Relaxed surfaces of CaCoSi2 (Cmcm)

Miller indices refer to the conventional cell with roughly a = 4.0 Å, b = 16.4 Å, c = 4.0 Å. A slab's termination, or an adsorbate's site, needn't be the most stable one. Unless it was free, the lattice is the bulk crystal's, which may come from another functional.

A (110) slab (6 Ca, 6 Co and 12 Si atoms), relaxed in r2SCAN:
24
Lattice="3.8799 0 0 0 8.4883 0 0 0 26.2507" pbc="T T F"
Ca 0.97 6.706 7.621
Si 2.91 4.499 8.268
Co 0.97 3.508 8.494
Si 0.97 1.266 8.629
Si 2.91 8.424 9.092
Co 2.91 6.242 9.774
Si 0.97 5.033 10.224
Ca 2.91 2.684 10.662
Ca 0.97 7.865 11.455
Si 2.91 5.522 11.96
Co 0.97 4.473 12.515
Si 0.97 2.238 12.979
Si 2.91 0.817 13.272
Co 2.91 7.07 13.735
Si 0.97 6.021 14.291
Ca 2.91 3.678 14.795
Ca 0.97 0.371 15.589
Si 2.91 6.51 16.027
Co 0.97 5.301 16.477
Si 0.97 3.12 17.159
Si 2.91 1.789 17.621
Co 2.91 8.035 17.757
Si 0.97 7.044 17.983
Ca 2.91 4.837 18.629

A (100) slab (10 Ca, 10 Co and 20 Si atoms), relaxed in r2SCAN with the first 8 atoms held:
40
Lattice="3.8799 0 0 0 16.4597 0 0 0 23.3354" pbc="T T F"
Ca 0.97 1.761 11.668
Si 2.91 4.093 11.668
Co 0.97 5.271 11.668
Si 0.97 7.523 11.668
Si 2.91 8.937 11.668
Co 2.91 11.189 11.668
Si 0.97 12.367 11.668
Ca 2.91 14.699 11.668
Si 0.97 7.549 7.351
Si 2.91 8.911 7.351
Ca 0.97 1.942 7.528
Ca 2.91 14.517 7.528
Co 0.97 5.275 7.563
Co 2.91 11.185 7.563
Si 2.91 4.214 7.726
Si 0.97 12.245 7.726
Si 2.91 0.707 9.469
Si 0.97 15.752 9.469
Co 2.91 2.943 9.637
Si 0.97 4.198 9.612
Ca 2.91 6.546 9.555
Ca 0.97 9.914 9.555
Si 2.91 12.262 9.612
Co 0.97 13.517 9.637
Co 2.91 2.943 13.699
Si 0.97 4.198 13.723
Si 2.91 12.262 13.723
Co 0.97 13.517 13.699
Ca 2.91 6.546 13.781
Ca 0.97 9.914 13.781
Si 2.91 0.707 13.866
Si 0.97 15.752 13.866
Si 2.91 4.214 15.609
Si 0.97 12.245 15.609
Ca 0.97 1.942 15.807
Co 0.97 5.275 15.772
Co 2.91 11.185 15.772
Ca 2.91 14.517 15.807
Si 0.97 7.549 15.984
Si 2.91 8.911 15.984

A (131) slab (10 Ca, 10 Co and 20 Si atoms), relaxed in r2SCAN with the first 10 atoms held:
40
Lattice="5.6869 0 0 1.1273 9.2647 0 0 0 26.557" pbc="T T F"
Co 3.701 8.962 11.488
Co 5.418 1.751 12.55
Si 1.054 5.659 12.973
Ca 2.574 2.815 13.1
Si 1.251 0.092 13.289
Si 4.094 0.053 13.268
Ca 3.898 6.595 13.457
Si 5.418 3.751 13.584
Co 1.054 7.659 14.007
Co 2.771 0.448 15.069
Co 5.221 4.058 7.927
Si 6.373 8.232 7.897
Ca 2.254 5.426 7.988
Ca 3.528 9.126 8.311
Si 5.084 6.309 8.442
Si 1.14 2.659 8.488
Si 3.649 2.656 8.456
Co 5.239 1.067 8.765
Co 2.45 2.991 10.294
Si 3.708 6.962 10.417
Ca 5.255 4.166 10.624
Si 0.98 1.296 10.686
Si 4.014 1.31 10.72
Ca 6.541 7.866 10.907
Si 2.403 5.081 11.108
Si 4.069 4.329 15.449
Ca 5.618 1.544 15.65
Si 2.458 8.1 15.837
Ca 1.217 5.244 15.933
Si 5.492 8.114 15.871
Si 2.764 2.448 16.14
Co 4.022 6.419 16.263
Co 1.233 8.343 17.792
Si 1.388 3.101 18.115
Si 2.823 6.754 18.101
Si 5.332 6.751 18.069
Ca 2.944 0.284 18.246
Ca 4.218 3.984 18.569
Co 1.251 5.352 18.63
Si 5.785 1.178 18.66
